Relaxed structures: R-3c Al2O3(01-12) on Pnma YAlO3(110)

2 cells of Al2O3(01-12) on 1 of YAlO3(110), with [01-1-1] along [001]; the film is strained by +1.1% and −4.5% in the plane and +1.8% along its normal. The learned potential PET-MAD placed the film on the substrate, for up to three pairs of terminations. DFT then relaxed up to 6 Å on each side of the interface, with the rest of the substrate held and the rest of the film rigid, and the same atoms of each slab alone.

The interface (58 Al, 114 O and 18 Y atoms), relaxed in r2SCAN+rVV10:
190
Lattice="5.168 0 0 0 9.0734 0 0 0 50.4" pbc="T T F"
O 2.146 6.541 6.726
Y 0.045 6.351 6.936
O 4.309 8.33 6.943
O 4.183 4.306 6.964
Al 2.788 7.779 7.82
Al 0.048 3.441 8.041
O 1.379 2.341 8.284
Y 0.005 0.426 8.609
Y 2.775 4.698 8.847
O 0.608 4.949 8.813
O 2.961 0.229 8.928
O 3.736 6.667 8.922
O 1.109 7.567 8.887
O 4.057 2.684 9.171
Al 2.515 1.803 9.849
Al 0.07 6.343 9.974
O 1.034 0.924 10.623
O 2.125 3.394 10.792
Y 2.522 8.016 10.798
O 4.142 5.136 10.989
O 1.532 6.013 11.067
O 4.735 7.771 11.108
Y 5.091 3.11 11.257
O 3.626 1.167 11.363
Al 2.582 4.793 12.022
Al 5.161 0.245 12.073
O 1.518 8.413 12.778
Y 0.061 6.433 12.928
O 0.429 1.8 13.062
O 3.65 3.608 13.15
O 1.066 4.398 13.155
O 3.013 6.207 13.242
Y 2.645 1.573 13.376
O 4.102 8.667 13.526
Al 0 3.227 14.228
Al 2.584 7.763 14.228
O 1.066 6.86 14.93
Y 2.523 4.88 15.08
O 2.155 0.247 15.214
O 4.102 2.055 15.302
O 1.518 2.846 15.307
O 4.739 4.654 15.395
Y 5.107 0.02 15.529
O 3.65 7.114 15.679
Al 2.584 1.674 16.381
Al 0 6.211 16.381
O 1.518 5.307 17.083
Y 0.061 3.328 17.233
O 0.429 7.768 17.367
O 3.65 0.502 17.455
O 1.066 1.293 17.46
O 3.013 3.101 17.547
Y 2.645 7.541 17.681
O 4.102 5.562 17.831
Al 0 0.121 18.533
Al 2.584 4.658 18.533
O 1.066 3.755 19.235
Y 2.523 1.775 19.386
O 2.155 6.215 19.519
O 4.102 8.023 19.607
O 1.518 8.814 19.612
O 4.739 1.548 19.7
Y 5.107 5.989 19.834
O 3.65 4.009 19.984
Al 0.011 3.108 20.722
Al 2.575 7.623 20.704
O 1.546 2.19 21.388
Y 0.052 0.257 21.489
O 0.459 4.681 21.627
O 3.622 6.433 21.75
O 1.03 7.293 21.794
O 3.013 9.045 21.912
Y 2.66 4.374 21.967
O 4.135 2.417 22.203
Al 5.125 6.016 22.815
Al 2.596 1.565 22.898
O 1.043 0.642 23.545
Y 2.44 7.787 23.719
O 4.094 4.746 23.82
O 2.106 3.073 23.865
O 1.51 5.774 23.89
O 4.603 7.413 23.996
O 3.646 0.84 24.411
Y 5.002 2.82 24.539
Al 5.074 8.969 24.68
Al 2.437 4.541 24.878
O 0.981 4.158 25.906
Y 0.088 6.16 25.862
O 0.986 8.403 25.879
O 3.26 5.446 26.075
O 4.289 2.625 26.84
O 1.639 2.005 27.436
O 4.163 7.417 27.431
Al 0.706 3.491 27.585
O 1.457 6.584 27.565
Al 0.767 8.226 27.721
Al 3.31 1.44 27.769
Al 3.138 5.922 27.777
O 4.74 4.933 28.327
O 4.822 0.499 28.412
O 2.181 4.44 28.478
O 2.276 9.019 28.451
Al 1.133 1.373 29.163
Al 1.034 5.85 29.215
Al 3.735 8.143 29.183
Al 3.657 3.722 29.294
O 0.242 2.922 29.527
O 2.937 2.094 29.562
O 2.898 6.57 29.593
O 0.29 7.458 29.622
O 1.199 0.682 30.901
O 1.171 5.191 30.927
O 3.776 8.875 30.918
O 3.777 4.362 30.958
Al 2.968 1.37 31.267
Al 0.379 3.607 31.269
Al 2.952 5.94 31.294
Al 0.375 8.175 31.28
O 4.445 2.232 32.015
O 1.865 2.778 32.004
O 4.438 6.771 32.039
O 1.854 7.319 32.025
Al 0.757 1.383 32.753
Al 3.341 3.631 32.755
Al 0.757 5.92 32.753
Al 3.341 8.167 32.755
O 2.53 0.674 33.104
O 5.114 4.34 33.105
O 2.53 5.211 33.104
O 5.114 8.876 33.105
O 0.836 2.072 34.467
O 3.417 2.941 34.467
O 0.836 6.609 34.467
O 3.417 7.478 34.467
Al 2.606 1.362 34.818
Al 0.023 3.651 34.819
Al 2.606 5.899 34.818
Al 0.023 8.188 34.819
O 4.089 0.512 35.552
O 1.503 4.501 35.553
O 4.089 5.049 35.552
O 1.503 9.037 35.553
Al 0.401 1.362 36.289
Al 2.985 3.651 36.287
Al 0.401 5.899 36.289
Al 2.985 8.188 36.287
O 2.174 2.071 36.64
O 4.758 2.942 36.639
O 2.174 6.608 36.64
O 4.758 7.479 36.639
O 0.477 0.673 38.001
O 3.064 4.34 38.001
O 0.477 5.21 38.001
O 3.064 8.877 38.001
Al 2.251 1.383 38.353
Al 4.833 3.63 38.352
Al 2.251 5.919 38.353
Al 4.833 8.167 38.352
O 3.731 2.232 39.087
O 1.149 2.78 39.086
O 3.731 6.769 39.087
O 1.149 7.317 39.086
Al 0.047 1.382 39.82
Al 2.632 3.63 39.821
Al 0.047 5.919 39.82
Al 2.632 8.167 39.821
O 1.815 0.665 40.192
O 4.399 4.346 40.194
O 1.815 5.202 40.192
O 4.399 8.883 40.194
O 0.107 2.081 41.502
O 2.692 2.933 41.503
O 0.107 6.617 41.502
O 2.692 7.47 41.503
Al 1.9 1.344 41.926
Al 4.484 3.671 41.928
Al 1.9 5.88 41.926
Al 4.484 8.208 41.928
O 3.375 0.504 42.705
O 0.791 4.51 42.707
O 3.375 5.041 42.705
O 0.791 9.046 42.707
Al 4.902 1.493 43.269
Al 2.318 3.523 43.269
Al 4.902 6.03 43.269
Al 2.318 8.06 43.269
O 1.395 2.092 43.686
O 3.979 2.924 43.686
O 1.395 6.628 43.686
O 3.979 7.461 43.686

The strained slab of R-3c Al2O3(01-12) alone (40 Al and 60 O atoms), relaxed in r2SCAN+rVV10:
100
Lattice="5.168 0 0 0 9.0734 0 0 0 30.24" pbc="T T F"
O 1.606 2.093 6.992
O 4.19 2.926 6.992
O 1.606 6.63 6.992
O 4.19 7.463 6.992
Al 3.271 1.493 7.404
Al 0.687 3.527 7.404
Al 3.271 6.03 7.404
Al 0.687 8.064 7.404
O 4.797 0.508 7.974
O 2.212 4.512 7.974
O 4.797 5.045 7.974
O 2.213 9.049 7.974
Al 1.106 1.349 8.746
Al 3.69 3.671 8.746
Al 1.106 5.886 8.746
Al 3.69 8.208 8.746
O 2.902 2.082 9.171
O 0.318 2.939 9.171
O 2.902 6.619 9.171
O 0.318 7.476 9.171
O 1.187 0.671 10.478
O 3.771 4.349 10.478
O 1.187 5.208 10.478
O 3.771 8.886 10.478
Al 2.956 1.385 10.856
Al 0.372 3.635 10.856
Al 2.956 5.922 10.856
Al 0.372 8.172 10.856
O 4.438 2.237 11.592
O 1.854 2.784 11.591
O 4.438 6.774 11.592
O 1.854 7.32 11.591
Al 0.752 1.386 12.316
Al 3.336 3.634 12.317
Al 0.752 5.923 12.316
Al 3.336 8.171 12.317
O 2.525 0.677 12.667
O 5.109 4.343 12.668
O 2.525 5.214 12.667
O 5.109 8.88 12.668
O 0.831 2.076 14.03
O 3.412 2.945 14.03
O 0.831 6.612 14.03
O 3.412 7.481 14.03
Al 2.601 1.365 14.381
Al 0.018 3.654 14.382
Al 2.601 5.902 14.381
Al 0.018 8.191 14.382
O 4.084 0.515 15.115
O 1.498 4.504 15.116
O 4.084 5.052 15.115
O 1.498 9.041 15.116
Al 2.98 3.655 15.85
Al 2.98 8.191 15.85
Al 0.396 1.366 15.851
Al 0.396 5.902 15.851
O 2.169 2.075 16.203
O 4.753 2.946 16.201
O 2.169 6.612 16.203
O 4.753 7.482 16.201
O 0.472 0.676 17.564
O 3.059 4.344 17.564
O 0.472 5.213 17.564
O 3.059 8.881 17.564
Al 2.246 1.386 17.916
Al 4.829 3.634 17.915
Al 2.246 5.923 17.916
Al 4.829 8.171 17.915
O 3.726 2.236 18.65
O 1.144 2.784 18.649
O 3.726 6.773 18.65
O 1.144 7.32 18.649
Al 0.042 1.386 19.383
Al 2.627 3.634 19.383
Al 0.042 5.922 19.383
Al 2.627 8.171 19.383
O 1.81 0.669 19.755
O 4.394 4.35 19.756
O 1.81 5.205 19.755
O 4.394 8.887 19.756
O 0.102 2.084 21.065
O 2.687 2.937 21.066
O 0.102 6.621 21.065
O 2.687 7.473 21.066
Al 1.895 1.347 21.489
Al 4.479 3.675 21.491
Al 1.895 5.884 21.489
Al 4.479 8.211 21.491
O 3.37 0.508 22.268
O 0.786 4.513 22.27
O 3.37 5.045 22.268
O 0.786 9.05 22.27
Al 4.897 1.496 22.832
Al 2.313 3.526 22.832
Al 4.897 6.033 22.832
Al 2.313 8.063 22.832
O 1.39 2.095 23.249
O 3.974 2.928 23.248
O 1.39 6.632 23.249
O 3.974 7.464 23.248

The interface (58 Al, 114 O and 18 Y atoms), relaxed in r2SCAN+rVV10:
190
Lattice="5.168 0 0 0 9.0734 0 0 0 50.4" pbc="T T F"
O 2.383 8.734 6.525
Y 2.731 1.771 6.739
O 4.943 1.735 6.914
O 3.487 3.882 7.147
Al 5.025 3.294 7.93
Al 2.568 7.864 7.974
O 1.556 2.393 8.539
Y 0.11 0.488 8.745
O 0.455 4.808 8.737
O 3.579 6.697 8.82
O 1.068 7.543 8.876
O 3.066 0.243 8.995
Y 2.64 4.615 9.028
O 4.135 2.613 9.377
Al 5.162 6.291 9.8
Al 2.603 1.785 10.046
O 1.098 0.877 10.696
Y 2.532 7.928 10.869
O 2.157 3.34 10.967
O 4.089 5.165 10.988
O 1.492 5.938 11.021
O 4.741 7.755 11.093
Y 5.124 3.164 11.296
O 3.651 1.126 11.454
Al 5.166 0.235 12.113
Al 2.584 4.784 12.078
O 1.518 8.413 12.813
Y 0.061 6.433 12.963
O 0.429 1.8 13.097
O 3.65 3.608 13.185
O 1.066 4.398 13.19
O 3.013 6.207 13.277
Y 2.645 1.573 13.411
O 4.102 8.667 13.562
Al 0 3.227 14.264
Al 2.584 7.763 14.264
O 1.066 6.86 14.965
Y 2.523 4.88 15.116
O 2.155 0.247 15.25
O 4.102 2.055 15.337
O 1.518 2.846 15.342
O 4.739 4.654 15.43
Y 5.107 0.02 15.564
O 3.65 7.114 15.714
Al 2.584 1.674 16.416
Al 0 6.211 16.416
O 1.518 5.307 17.118
Y 0.061 3.328 17.268
O 0.429 7.768 17.402
O 3.65 0.502 17.49
O 1.066 1.293 17.495
O 3.013 3.101 17.582
Y 2.645 7.541 17.716
O 4.102 5.562 17.867
Al 0 0.121 18.569
Al 2.584 4.658 18.569
O 1.066 3.755 19.271
Y 2.523 1.775 19.421
O 2.155 6.215 19.555
O 4.102 8.023 19.642
O 1.518 8.814 19.647
O 4.739 1.548 19.735
Y 5.107 5.989 19.869
O 3.65 4.009 20.019
Al 5.163 3.104 20.699
Al 2.58 7.648 20.735
O 1.485 2.207 21.409
Y 0.035 0.188 21.629
O 0.421 4.658 21.742
O 2.982 0.009 21.839
O 3.669 6.481 21.793
O 1.071 7.269 21.84
Y 2.631 4.508 21.932
O 4.065 2.478 22.086
Al 2.598 1.563 22.759
Al 5.143 6.141 23.02
O 1.137 0.746 23.627
O 2.179 3.124 23.807
Y 2.451 7.84 23.801
Y 5.139 2.851 23.996
O 4.121 4.868 23.952
O 1.582 5.752 23.961
O 4.661 7.6 24.043
O 3.745 0.948 24.14
Al 2.599 4.62 24.797
Al 5.033 8.994 25.205
O 1.48 8.386 25.813
Y 2.517 1.587 25.859
O 0.129 1.928 26.028
O 2.533 3.738 26.236
O 3.877 8.891 26.59
Al 2.368 8.286 27.475
O 4.414 4.896 27.695
O 1.813 5.886 27.685
O 1.817 0.988 27.785
Al 0.205 1.942 27.878
Al 2.684 4.295 27.913
Al 0.067 6.351 28.136
O 3.779 2.636 28.527
O 1.208 3.275 28.628
O 3.683 7.352 28.645
O 0.987 7.853 28.671
Al 2.313 1.78 29.417
Al 4.845 4.095 29.397
Al 2.266 6.431 29.472
Al 4.754 8.637 29.58
O 0.435 1.15 29.762
O 3.06 4.812 29.802
O 3.14 0.314 29.942
O 0.476 5.688 29.861
O 2.162 2.538 31.137
O 4.745 3.4 31.127
O 2.177 7.088 31.177
O 4.764 7.918 31.225
Al 0.397 1.831 31.496
Al 2.985 4.108 31.505
Al 0.408 6.348 31.562
Al 2.977 8.669 31.574
O 1.494 0.436 32.267
O 4.101 0.985 32.304
O 1.506 4.961 32.271
O 4.085 5.504 32.271
Al 2.605 1.826 33.009
Al 0.022 4.115 33.008
Al 2.605 6.362 33.009
Al 0.022 8.651 33.008
O 0.832 2.535 33.36
O 3.416 3.406 33.359
O 0.832 7.072 33.36
O 3.416 7.942 33.359
O 5.11 0.267 34.721
O 2.529 1.136 34.722
O 5.11 4.804 34.721
O 2.529 5.673 34.722
Al 0.755 1.846 35.074
Al 3.341 4.094 35.073
Al 0.755 6.383 35.074
Al 3.341 8.631 35.073
O 4.443 2.696 35.807
O 1.858 3.244 35.807
O 4.443 7.233 35.807
O 1.858 7.78 35.807
Al 2.962 1.846 36.542
Al 0.378 4.094 36.543
Al 2.962 6.383 36.542
Al 0.378 8.631 36.543
O 3.772 0.267 36.894
O 1.188 1.137 36.893
O 3.772 4.803 36.894
O 1.188 5.674 36.893
O 2.882 2.536 38.255
O 0.301 3.405 38.256
O 2.882 7.072 38.255
O 0.301 7.941 38.256
Al 1.113 1.825 38.607
Al 3.695 4.114 38.608
Al 1.113 6.362 38.607
Al 3.695 8.651 38.608
O 2.216 0.428 39.342
O 4.798 0.975 39.341
O 2.216 4.964 39.342
O 4.798 5.512 39.341
Al 3.315 1.826 40.075
Al 0.731 4.114 40.075
Al 3.315 6.362 40.075
Al 0.731 8.651 40.075
O 1.548 2.542 40.448
O 4.131 3.397 40.447
O 1.548 7.078 40.448
O 4.131 7.934 40.447
O 0.671 0.276 41.757
O 3.255 1.128 41.758
O 0.671 4.812 41.757
O 3.255 5.665 41.758
Al 1.462 1.866 42.182
Al 4.047 4.076 42.181
Al 1.462 6.403 42.182
Al 4.047 8.612 42.181
O 5.156 2.705 42.962
O 2.571 3.236 42.96
O 5.156 7.242 42.962
O 2.571 7.773 42.96
Al 3.629 1.718 43.524
Al 1.044 4.225 43.523
Al 3.629 6.255 43.524
Al 1.044 8.762 43.523
O 4.551 0.287 43.94
O 1.967 1.119 43.94
O 4.551 4.824 43.94
O 1.967 5.656 43.94
